Relaxed structures: P63/mmc WB2(0001) on Fm-3m SrTe(100)

15 cells of WB2(0001) on 5 of SrTe(100), with [25-70] along [01-3]; the film is strained by −0.6% and −4.4% in the plane and +1.6% along its normal. The learned potential PET-MAD placed the film on the substrate, for up to three pairs of terminations. DFT then relaxed up to 6 Å on each side of the interface, with the rest of the substrate held and the rest of the film rigid, and the same atoms of each slab alone.

The interface (120 B, 30 Sr, 30 Te and 60 W atoms), relaxed in r2SCAN+rVV10:
240
Lattice="4.723 9.446 0 -9.446 4.723 0 0 0 46.08" pbc="T T F"
Te -9.442 4.727 7.036
Te -4.719 4.727 7.036
Te 0.004 4.727 7.036
Te -4.719 9.45 7.036
Te 0.004 9.45 7.036
Sr -2.355 2.364 7.162
Sr -7.078 7.087 7.162
Sr -2.355 7.087 7.162
Sr 2.368 7.087 7.162
Sr -2.355 11.81 7.162
Te -2.358 2.365 10.421
Sr -9.439 4.728 10.378
Sr -4.716 4.728 10.378
Sr 0.007 4.728 10.378
Te -7.081 7.089 10.421
Te -2.358 7.089 10.421
Te 2.365 7.089 10.421
Sr -4.716 9.45 10.378
Sr 0.007 9.45 10.378
Te -2.358 11.812 10.421
Te 0 0 13.728
Sr -2.361 2.361 13.728
Te -4.723 4.723 13.728
Te 0 4.723 13.728
Sr -7.085 7.085 13.728
Sr -2.361 7.085 13.728
Sr 2.361 7.085 13.728
Te -4.723 9.446 13.728
Te 0 9.446 13.728
Sr -2.362 11.808 13.728
Sr 0 0 17.067
Te -2.361 2.361 17.067
Sr -4.723 4.723 17.067
Sr 0 4.723 17.067
Te -7.085 7.085 17.067
Te -2.361 7.085 17.067
Te 2.361 7.085 17.067
Sr -4.723 9.446 17.067
Sr 0 9.446 17.067
Te -2.362 11.808 17.067
Te -0.044 0.029 20.336
Te 0.046 9.426 20.333
Sr -2.381 2.388 20.42
Te -0.001 4.727 20.375
Te -4.69 4.773 20.423
Sr -7.103 7.063 20.441
Sr -2.342 7.117 20.437
Sr 2.382 7.067 20.424
Te -4.755 9.406 20.424
Sr -2.361 11.812 20.367
Te -2.361 11.812 23.49
Sr 0.006 4.742 23.63
Sr 0.013 9.591 23.59
Sr -4.728 14.044 23.595
Sr -4.857 4.737 23.734
Sr -4.589 9.44 23.737
Te -2.434 2.388 24.114
Te -7.367 6.992 24.087
Te 2.439 7.086 24.106
Te -2.078 7.204 24.084
W -2.341 11.826 26.492
W -1.393 1.126 26.585
W 0.529 3.323 26.608
W -2.341 3.955 26.582
W -7.967 5.242 26.581
W 2.388 5.532 26.58
W -0.511 6.167 26.602
W -3.364 6.765 26.582
W -6.071 7.421 26.585
W 1.424 8.36 26.58
W -1.451 8.947 26.586
W 0.514 11.219 26.572
W -5.205 12.435 26.584
W -5.175 4.574 26.677
W -4.24 9.627 26.684
B 0.207 1.646 28.106
B -2.625 2.288 28.099
B -5.475 2.882 28.111
B -0.73 4.48 28.109
B -3.559 5.11 28.138
B -6.406 5.759 28.129
B 1.132 6.689 28.091
B -1.71 7.317 28.112
B -7.345 8.592 28.108
B 3.029 8.903 28.096
B 0.191 9.524 28.087
B -2.615 10.171 28.113
B -5.479 10.793 28.13
B -3.579 12.991 28.073
B -4.521 7.945 28.151
B -1.385 1.119 28.715
B 0.508 3.327 28.723
B -2.324 3.954 28.729
B -8.002 5.207 28.714
B 2.375 5.532 28.724
B -0.453 6.154 28.718
B -3.288 6.786 28.746
B -6.115 7.429 28.741
B 1.431 8.367 28.713
B -1.394 8.999 28.717
B 0.495 11.188 28.709
B -2.348 11.837 28.703
B -5.165 12.47 28.71
B -5.168 4.573 28.758
B -4.219 9.631 28.762
W -2.63 2.287 30.344
W -5.468 2.901 30.349
W 1.151 6.697 30.347
W -1.69 7.322 30.349
W 3.034 8.895 30.346
W -3.569 12.987 30.343
W 0.209 1.655 30.35
W -0.738 4.484 30.36
W -3.563 5.116 30.364
W -6.411 5.755 30.357
W -4.516 7.941 30.368
W -7.349 8.582 30.354
W 0.207 9.523 30.352
W -2.619 10.17 30.352
W -5.468 10.797 30.36
B -1.361 1.133 31.993
B -1.057 2.809 31.992
B 0.529 3.337 31.993
B -3.891 3.438 31.992
B -2.305 3.967 31.993
B -6.725 4.068 31.992
B -5.139 4.597 31.993
B 0.832 5.013 31.992
B -7.973 5.226 31.993
B 2.418 5.541 31.993
B -2.002 5.642 31.992
B -0.416 6.171 31.993
B -4.836 6.272 31.992
B -3.25 6.801 31.993
B -7.67 6.902 31.992
B 2.721 7.217 31.992
B -6.083 7.43 31.993
B -0.113 7.846 31.992
B 1.473 8.375 31.993
B -2.947 8.476 31.992
B -1.36 9.005 31.993
B -5.78 9.106 31.992
B 4.61 9.421 31.992
B -4.194 9.634 31.993
B 1.776 10.05 31.992
B -1.057 10.68 31.992
B 0.529 11.209 31.993
B -3.891 11.31 31.992
B -2.305 11.839 31.993
B -5.139 12.468 31.993
W 0.206 1.655 33.637
W -2.628 2.285 33.637
W -5.462 2.914 33.637
W -0.739 4.489 33.637
W -3.573 5.119 33.637
W -6.407 5.748 33.637
W 1.15 6.693 33.637
W -1.684 7.323 33.637
W -4.518 7.952 33.637
W -7.351 8.582 33.637
W 3.039 8.897 33.637
W 0.206 9.527 33.637
W -2.628 10.156 33.637
W -5.462 10.786 33.637
W -3.573 12.99 33.637
B -1.387 1.122 35.202
B 0.503 3.326 35.202
B -2.331 3.956 35.202
B -5.165 4.586 35.202
B -7.999 5.215 35.202
B 2.392 5.53 35.202
B -0.442 6.16 35.202
B -3.276 6.79 35.202
B -6.109 7.419 35.202
B 1.447 8.364 35.202
B -1.387 8.994 35.202
B -4.22 9.623 35.202
B 0.503 11.198 35.202
B -2.331 11.828 35.202
B -5.165 12.457 35.202
B 0.208 1.655 35.843
B -2.626 2.285 35.843
B -5.46 2.915 35.843
B -0.737 4.489 35.843
B -3.571 5.119 35.843
B -6.404 5.749 35.843
B 1.153 6.693 35.843
B -1.681 7.323 35.843
B -4.515 7.953 35.843
B -7.349 8.582 35.843
B 3.042 8.897 35.843
B 0.208 9.527 35.843
B -2.626 10.157 35.843
B -5.46 10.787 35.843
B -3.571 12.991 35.843
W -1.383 1.126 37.448
W 0.506 3.33 37.448
W -2.328 3.959 37.448
W -5.162 4.589 37.448
W -7.996 5.219 37.448
W 2.395 5.534 37.448
W -0.439 6.164 37.448
W -3.273 6.793 37.448
W -6.106 7.423 37.448
W 1.45 8.368 37.448
W -1.383 8.997 37.448
W -4.217 9.627 37.448
W 0.506 11.201 37.448
W -2.328 11.831 37.448
W -5.162 12.461 37.448
B 0.177 1.645 39.069
B -2.656 2.275 39.069
B -1.068 2.804 39.063
B -5.49 2.905 39.069
B -3.901 3.434 39.063
B -6.735 4.064 39.063
B -0.767 4.479 39.069
B 0.822 5.009 39.063
B -3.601 5.109 39.069
B -2.012 5.638 39.063
B -6.435 5.738 39.069
B -4.846 6.268 39.063
B 1.122 6.683 39.069
B -7.68 6.898 39.063
B 2.711 7.213 39.063
B -1.712 7.313 39.069
B -0.123 7.842 39.063
B -4.546 7.942 39.069
B -2.957 8.472 39.063
B -7.379 8.572 39.069
B 3.011 8.887 39.069
B -5.791 9.102 39.063
B 4.6 9.417 39.063
B 0.177 9.517 39.069
B 1.766 10.046 39.063
B -2.656 10.146 39.069
B -1.068 10.676 39.063
B -5.49 10.776 39.069
B -3.901 11.306 39.063
B -3.601 12.98 39.069

The strained slab of P63/mmc WB2(0001) alone (120 B and 60 W atoms), relaxed in r2SCAN+rVV10:
180
Lattice="4.723 9.446 0 -9.446 4.723 0 0 0 25.6" pbc="T T F"
W -1.402 1.127 6.55
W 0.487 3.331 6.55
W -2.347 3.96 6.55
W -5.18 4.59 6.55
W -8.014 5.22 6.55
W 2.376 5.535 6.55
W -0.457 6.165 6.55
W -3.291 6.794 6.55
W -6.125 7.424 6.55
W 1.432 8.369 6.55
W -1.402 8.998 6.55
W -4.236 9.628 6.55
W 0.487 11.202 6.55
W -2.347 11.832 6.55
W -5.18 12.462 6.55
B 0.195 1.659 8.061
B -2.639 2.289 8.061
B -5.473 2.918 8.061
B -0.75 4.493 8.061
B -3.584 5.122 8.061
B -6.417 5.752 8.061
B 1.139 6.697 8.061
B -1.694 7.327 8.061
B -4.528 7.956 8.061
B -7.362 8.586 8.061
B 3.029 8.901 8.061
B 0.195 9.531 8.061
B -2.639 10.16 8.061
B -5.473 10.79 8.061
B -3.584 12.994 8.061
B -1.396 1.129 8.681
B 0.494 3.333 8.681
B -2.34 3.963 8.681
B -5.174 4.592 8.681
B -8.008 5.222 8.681
B 2.383 5.537 8.681
B -0.451 6.167 8.681
B -3.285 6.796 8.681
B -6.119 7.426 8.681
B 1.438 8.371 8.681
B -1.396 9 8.681
B -4.229 9.63 8.681
B 0.494 11.204 8.681
B -2.34 11.834 8.681
B -5.174 12.464 8.681
W 0.198 1.66 10.303
W -2.636 2.29 10.303
W -5.469 2.92 10.303
W -0.746 4.494 10.303
W -3.58 5.124 10.303
W -6.414 5.753 10.303
W 1.143 6.698 10.303
W -1.691 7.328 10.303
W -4.525 7.957 10.303
W -7.359 8.587 10.303
W 3.032 8.902 10.303
W 0.198 9.532 10.303
W -2.636 10.161 10.303
W -5.469 10.791 10.303
W -3.58 12.995 10.303
B -1.368 1.138 11.944
B -1.065 2.813 11.943
B 0.521 3.342 11.944
B -3.898 3.443 11.943
B -2.312 3.972 11.944
B -6.732 4.073 11.943
B -5.146 4.601 11.944
B 0.824 5.018 11.943
B -7.98 5.231 11.944
B 2.411 5.546 11.944
B -2.009 5.647 11.943
B -0.423 6.176 11.944
B -4.843 6.277 11.943
B -3.257 6.806 11.944
B -7.677 6.907 11.943
B 2.714 7.221 11.943
B -6.091 7.435 11.944
B -0.12 7.851 11.943
B 1.466 8.38 11.944
B -2.954 8.481 11.943
B -1.368 9.01 11.944
B -5.788 9.111 11.943
B 4.603 9.426 11.943
B -4.202 9.639 11.944
B 1.769 10.055 11.943
B -1.065 10.685 11.943
B 0.521 11.214 11.944
B -3.898 11.315 11.943
B -2.312 11.844 11.944
B -5.146 12.473 11.944
W 0.198 1.66 13.588
W -2.636 2.29 13.588
W -5.469 2.919 13.588
W -0.746 4.494 13.588
W -3.58 5.123 13.588
W -6.414 5.753 13.588
W 1.143 6.698 13.588
W -1.691 7.328 13.588
W -4.525 7.957 13.588
W -7.359 8.587 13.588
W 3.032 8.902 13.588
W 0.198 9.532 13.588
W -2.636 10.161 13.588
W -5.469 10.791 13.588
W -3.58 12.995 13.588
B -1.394 1.127 15.153
B 0.495 3.331 15.153
B -2.338 3.961 15.153
B -5.172 4.59 15.153
B -8.006 5.22 15.153
B 2.385 5.535 15.153
B -0.449 6.165 15.153
B -3.283 6.795 15.153
B -6.117 7.424 15.153
B 1.44 8.369 15.153
B -1.394 8.999 15.153
B -4.228 9.628 15.153
B 0.495 11.203 15.153
B -2.338 11.832 15.153
B -5.172 12.462 15.153
B 0.201 1.66 15.794
B -2.633 2.29 15.794
B -5.467 2.92 15.794
B -0.744 4.494 15.794
B -3.578 5.124 15.794
B -6.412 5.753 15.794
B 1.145 6.698 15.794
B -1.689 7.328 15.794
B -4.522 7.958 15.794
B -7.356 8.587 15.794
B 3.034 8.902 15.794
B 0.201 9.532 15.794
B -2.633 10.162 15.794
B -5.467 10.791 15.794
B -3.578 12.995 15.794
W -1.391 1.131 17.399
W 0.498 3.335 17.399
W -2.335 3.964 17.399
W -5.169 4.594 17.399
W -8.003 5.224 17.399
W 2.388 5.539 17.399
W -0.446 6.168 17.399
W -3.28 6.798 17.399
W -6.114 7.428 17.399
W 1.443 8.373 17.399
W -1.391 9.002 17.399
W -4.225 9.632 17.399
W 0.498 11.206 17.399
W -2.335 11.836 17.399
W -5.169 12.466 17.399
B 0.17 1.65 19.02
B -2.664 2.28 19.02
B -1.075 2.809 19.014
B -5.497 2.909 19.02
B -3.909 3.439 19.014
B -6.742 4.069 19.014
B -0.774 4.484 19.02
B 0.814 5.014 19.014
B -3.608 5.113 19.02
B -2.02 5.643 19.014
B -6.442 5.743 19.02
B -4.853 6.273 19.014
B 1.115 6.688 19.02
B -7.687 6.903 19.014
B 2.704 7.218 19.014
B -1.719 7.317 19.02
B -0.13 7.847 19.014
B -4.553 7.947 19.02
B -2.964 8.477 19.014
B -7.387 8.577 19.02
B 3.004 8.892 19.02
B -5.798 9.107 19.014
B 4.593 9.422 19.014
B 0.17 9.522 19.02
B 1.759 10.051 19.014
B -2.664 10.151 19.02
B -1.075 10.681 19.014
B -5.497 10.781 19.02
B -3.909 11.311 19.014
B -3.608 12.985 19.02

The interface (120 B, 30 Sr, 30 Te and 60 W atoms), relaxed in r2SCAN+rVV10:
240
Lattice="4.723 9.446 0 -9.446 4.723 0 0 0 46.08" pbc="T T F"
Te -9.442 4.727 7.01
Te -4.719 4.727 7.01
Te 0.004 4.727 7.01
Te -4.719 9.45 7.01
Te 0.004 9.45 7.01
Sr -2.355 2.364 7.136
Sr -7.078 7.087 7.136
Sr -2.355 7.087 7.136
Sr 2.368 7.087 7.136
Sr -2.355 11.81 7.136
Te -2.358 2.365 10.394
Sr -9.439 4.728 10.351
Sr -4.716 4.728 10.351
Sr 0.007 4.728 10.351
Te -7.081 7.089 10.394
Te -2.358 7.089 10.394
Te 2.365 7.089 10.394
Sr -4.716 9.45 10.351
Sr 0.007 9.45 10.351
Te -2.358 11.812 10.394
Te 0 0 13.701
Sr -2.361 2.361 13.701
Te -4.723 4.723 13.701
Te 0 4.723 13.701
Sr -7.085 7.085 13.701
Sr -2.361 7.085 13.701
Sr 2.361 7.085 13.701
Te -4.723 9.446 13.701
Te 0 9.446 13.701
Sr -2.362 11.808 13.701
Sr 0 0 17.041
Te -2.361 2.361 17.041
Sr -4.723 4.723 17.041
Sr 0 4.723 17.041
Te -7.085 7.085 17.041
Te -2.361 7.085 17.041
Te 2.361 7.085 17.041
Sr -4.723 9.446 17.041
Sr 0 9.446 17.041
Te -2.362 11.808 17.041
Sr -2.383 2.358 20.294
Sr -2.35 7.079 20.331
Sr 2.342 7.092 20.298
Sr -2.378 11.807 20.324
Te -9.435 4.736 20.387
Te -0.024 4.729 20.444
Te -4.747 4.791 20.424
Sr -7.135 7.099 20.358
Te -4.734 9.385 20.43
Te -0.051 9.434 20.396
Te -2.303 2.402 23.432
Te 2.207 7.072 23.441
Te -2.409 11.794 23.529
Sr -4.744 4.52 23.814
Sr -4.833 9.657 23.829
Sr 4.528 9.359 23.864
Sr 0.135 9.566 23.915
Sr -0.059 4.731 24.081
Te -7.084 7.049 24.092
Te -2.516 7.124 24.199
B -7.053 7.148 26.542
B -2.635 7.059 26.586
B -0.74 1.377 26.675
B -3.584 2.013 26.669
B -0.443 3.058 26.665
B 1.127 3.606 26.702
B -3.277 3.692 26.666
B -1.683 4.215 26.683
B -6.108 4.314 26.69
B -4.523 4.84 26.683
B -8.95 4.944 26.688
B 1.45 5.266 26.676
B -7.365 5.454 26.707
B -1.359 5.871 26.683
B 0.208 6.42 26.678
B -4.238 6.51 26.7
B 3.343 7.468 26.654
B -5.454 7.693 26.707
B 0.503 8.104 26.662
B 2.09 8.633 26.672
B -2.322 8.759 26.698
B -0.736 9.259 26.699
B -5.162 9.366 26.677
B -3.579 9.892 26.7
B 2.393 10.296 26.652
B -6.407 10.512 26.686
B -0.435 10.932 26.677
B -3.277 11.562 26.677
B -1.687 12.092 26.706
B -4.527 12.717 26.687
W 0.83 1.91 28.293
W -2.016 2.531 28.284
W -4.846 3.166 28.318
W -0.12 4.733 28.335
W -2.953 5.378 28.288
W -5.811 6.002 28.301
W 1.766 6.946 28.287
W -1.076 7.567 28.29
W -3.895 8.203 28.3
W -6.738 8.82 28.299
W 3.652 9.148 28.317
W 0.82 9.777 28.321
W -2.007 10.423 28.314
W -4.852 11.032 28.317
W -2.967 13.233 28.314
B -0.767 1.377 29.887
B -3.604 2.005 29.895
B 1.115 3.579 29.894
B -1.722 4.207 29.892
B -4.553 4.844 29.886
B -7.384 5.467 29.891
B 0.175 6.416 29.89
B -2.66 7.042 29.886
B -5.495 7.675 29.893
B 2.061 8.615 29.898
B -0.773 9.245 29.891
B -3.607 9.875 29.894
B -6.443 10.499 29.888
B -1.716 12.08 29.895
B -4.553 12.71 29.898
B 0.819 1.906 30.496
B -2.014 2.535 30.494
B -4.846 3.169 30.502
B -0.126 4.74 30.508
B -2.96 5.37 30.492
B -5.791 6.001 30.5
B 1.764 6.943 30.494
B -1.07 7.572 30.493
B -3.9 8.202 30.498
B -6.737 8.831 30.497
B 3.653 9.15 30.502
B 0.82 9.775 30.505
B -2.015 10.406 30.504
B -4.851 11.034 30.503
B -2.959 13.239 30.504
W -0.774 1.375 32.11
W -3.608 2.004 32.11
W 1.115 3.579 32.11
W -1.719 4.208 32.11
W -4.553 4.838 32.11
W -7.387 5.468 32.11
W 0.17 6.412 32.11
W -2.664 7.042 32.11
W -5.497 7.672 32.11
W 2.059 8.617 32.11
W -0.775 9.246 32.11
W -3.608 9.876 32.11
W -6.442 10.506 32.11
W -1.719 12.08 32.11
W -4.553 12.71 32.11
B 0.792 1.896 33.754
B -2.042 2.526 33.754
B -0.456 3.054 33.754
B -4.876 3.155 33.754
B -3.29 3.684 33.754
B -6.123 4.314 33.754
B -0.153 4.73 33.754
B -8.957 4.943 33.754
B 1.433 5.258 33.754
B -2.986 5.359 33.754
B -1.4 5.888 33.754
B -5.82 5.989 33.754
B -4.234 6.518 33.754
B 1.737 6.934 33.754
B -7.068 7.148 33.754
B 3.323 7.462 33.754
B -1.097 7.564 33.754
B 0.489 8.092 33.754
B -3.931 8.193 33.754
B -2.345 8.722 33.754
B -6.765 8.823 33.754
B 3.626 9.138 33.754
B -5.179 9.352 33.754
B 0.792 9.768 33.754
B 2.378 10.296 33.754
B -2.042 10.397 33.754
B -0.456 10.926 33.754
B -4.876 11.027 33.754
B -3.29 11.556 33.754
B -2.986 13.231 33.754
W -0.773 1.373 35.383
W -3.607 2.003 35.383
W 1.116 3.577 35.383
W -1.718 4.207 35.383
W -4.552 4.837 35.383
W -7.386 5.466 35.383
W 0.171 6.411 35.383
W -2.663 7.041 35.383
W -5.496 7.67 35.383
W 2.06 8.615 35.383
W -0.773 9.245 35.383
W -3.607 9.874 35.383
W -6.441 10.504 35.383
W -1.718 12.078 35.383
W -4.552 12.708 35.383
B 0.818 1.904 36.968
B -2.016 2.533 36.968
B -4.85 3.163 36.968
B -0.127 4.737 36.968
B -2.961 5.367 36.968
B -5.794 5.997 36.968
B 1.762 6.941 36.968
B -1.071 7.571 36.968
B -3.905 8.201 36.968
B -6.739 8.831 36.968
B 3.652 9.146 36.968
B 0.818 9.775 36.968
B -2.016 10.405 36.968
B -4.85 11.035 36.968
B -2.961 13.239 36.968
B -0.777 1.371 37.606
B -3.611 2.001 37.606
B 1.112 3.576 37.606
B -1.722 4.205 37.606
B -4.556 4.835 37.606
B -7.389 5.465 37.606
B 0.167 6.409 37.606
B -2.667 7.039 37.606
B -5.5 7.669 37.606
B 2.057 8.613 37.606
B -0.777 9.243 37.606
B -3.611 9.873 37.606
B -6.445 10.503 37.606
B -1.722 12.077 37.606
B -4.556 12.707 37.606
W 0.826 1.907 39.119
W -2.008 2.537 39.119
W -4.842 3.166 39.119
W -0.119 4.741 39.119
W -2.953 5.37 39.119
W -5.787 6 39.119
W 1.77 6.945 39.119
W -1.063 7.574 39.119
W -3.897 8.204 39.119
W -6.731 8.834 39.119
W 3.659 9.149 39.119
W 0.826 9.778 39.119
W -2.008 10.408 39.119
W -4.842 11.038 39.119
W -2.953 13.242 39.119

The strained slab of P63/mmc WB2(0001) alone (120 B and 60 W atoms), relaxed in r2SCAN+rVV10:
180
Lattice="4.723 9.446 0 -9.446 4.723 0 0 0 25.6" pbc="T T F"
B -0.768 1.389 6.577
B -3.602 2.018 6.577
B -0.464 3.064 6.563
B 1.121 3.593 6.577
B -3.298 3.694 6.563
B -1.713 4.223 6.577
B -6.132 4.324 6.563
B -4.546 4.852 6.577
B -8.966 4.953 6.563
B 1.425 5.268 6.563
B -7.38 5.482 6.577
B -1.409 5.898 6.563
B 0.177 6.427 6.577
B -4.243 6.528 6.563
B -2.657 7.056 6.577
B -7.077 7.158 6.563
B 3.314 7.472 6.563
B -5.491 7.686 6.577
B 0.48 8.102 6.563
B 2.066 8.631 6.577
B -2.353 8.732 6.563
B -0.768 9.26 6.577
B -5.187 9.362 6.563
B -3.602 9.89 6.577
B 2.369 10.306 6.563
B -6.436 10.52 6.577
B -0.464 10.936 6.563
B -3.298 11.566 6.563
B -1.713 12.094 6.577
B -4.546 12.724 6.577
W 0.794 1.909 8.206
W -2.04 2.539 8.206
W -4.874 3.169 8.206
W -0.151 4.743 8.206
W -2.985 5.373 8.206
W -5.818 6.003 8.206
W 1.738 6.947 8.206
W -1.095 7.577 8.206
W -3.929 8.207 8.206
W -6.763 8.836 8.206
W 3.628 9.151 8.206
W 0.794 9.781 8.206
W -2.04 10.411 8.206
W -4.874 11.04 8.206
W -2.985 13.245 8.206
B -0.798 1.379 9.803
B -3.631 2.009 9.803
B 1.092 3.583 9.803
B -1.742 4.213 9.803
B -4.576 4.842 9.803
B -7.41 5.472 9.803
B 0.147 6.417 9.803
B -2.687 7.046 9.803
B -5.521 7.676 9.803
B 2.036 8.621 9.803
B -0.798 9.251 9.803
B -3.631 9.88 9.803
B -6.465 10.51 9.803
B -1.742 12.084 9.803
B -4.576 12.714 9.803
B 0.795 1.91 10.404
B -2.039 2.539 10.404
B -4.873 3.169 10.404
B -0.15 4.743 10.404
B -2.984 5.373 10.404
B -5.818 6.003 10.404
B 1.739 6.947 10.404
B -1.095 7.577 10.404
B -3.928 8.207 10.404
B -6.762 8.837 10.404
B 3.628 9.152 10.404
B 0.795 9.781 10.404
B -2.039 10.411 10.404
B -4.873 11.041 10.404
B -2.984 13.245 10.404
W -0.796 1.379 12.012
W -3.63 2.009 12.012
W 1.093 3.583 12.012
W -1.741 4.213 12.012
W -4.575 4.843 12.012
W -7.408 5.473 12.012
W 0.148 6.417 12.012
W -2.685 7.047 12.012
W -5.519 7.677 12.012
W 2.038 8.621 12.012
W -0.796 9.251 12.012
W -3.63 9.881 12.012
W -6.464 10.511 12.012
W -1.741 12.085 12.012
W -4.575 12.714 12.012
B 0.77 1.901 13.656
B -2.064 2.53 13.656
B -0.477 3.059 13.655
B -4.897 3.16 13.656
B -3.311 3.689 13.655
B -6.145 4.318 13.655
B -0.174 4.734 13.656
B -8.979 4.948 13.655
B 1.412 5.263 13.655
B -3.008 5.364 13.656
B -1.422 5.893 13.655
B -5.842 5.994 13.656
B -4.256 6.523 13.655
B 1.715 6.939 13.656
B -7.09 7.152 13.655
B 3.301 7.467 13.655
B -1.119 7.568 13.656
B 0.467 8.097 13.655
B -3.953 8.198 13.656
B -2.367 8.727 13.655
B -6.787 8.828 13.656
B 3.604 9.143 13.656
B -5.201 9.356 13.655
B 0.77 9.772 13.656
B 2.356 10.301 13.655
B -2.064 10.402 13.656
B -0.477 10.931 13.655
B -4.897 11.032 13.656
B -3.311 11.56 13.655
B -3.008 13.236 13.656
W -0.795 1.378 15.285
W -3.629 2.007 15.285
W 1.094 3.582 15.285
W -1.74 4.212 15.285
W -4.574 4.841 15.285
W -7.407 5.471 15.285
W 0.149 6.415 15.285
W -2.684 7.045 15.285
W -5.518 7.675 15.285
W 2.039 8.62 15.285
W -0.795 9.249 15.285
W -3.629 9.879 15.285
W -6.463 10.509 15.285
W -1.74 12.083 15.285
W -4.574 12.713 15.285
B 0.796 1.908 16.87
B -2.038 2.538 16.87
B -4.872 3.168 16.87
B -0.149 4.742 16.87
B -2.982 5.372 16.87
B -5.816 6.002 16.87
B 1.741 6.946 16.87
B -1.093 7.576 16.87
B -3.927 8.206 16.87
B -6.761 8.835 16.87
B 3.63 9.15 16.87
B 0.796 9.78 16.87
B -2.038 10.41 16.87
B -4.872 11.039 16.87
B -2.982 13.244 16.87
B -0.799 1.376 17.508
B -3.633 2.006 17.508
B 1.09 3.58 17.508
B -1.744 4.21 17.508
B -4.577 4.84 17.508
B -7.411 5.47 17.508
B 0.146 6.414 17.508
B -2.688 7.044 17.508
B -5.522 7.673 17.508
B 2.035 8.618 17.508
B -0.799 9.248 17.508
B -3.633 9.878 17.508
B -6.467 10.507 17.508
B -1.744 12.082 17.508
B -4.577 12.711 17.508
W 0.804 1.911 19.02
W -2.03 2.541 19.02
W -4.864 3.171 19.02
W -0.141 4.745 19.02
W -2.974 5.375 19.02
W -5.808 6.005 19.02
W 1.749 6.949 19.02
W -1.085 7.579 19.02
W -3.919 8.209 19.02
W -6.753 8.838 19.02
W 3.638 9.153 19.02
W 0.804 9.783 19.02
W -2.03 10.413 19.02
W -4.864 11.043 19.02
W -2.974 13.247 19.02
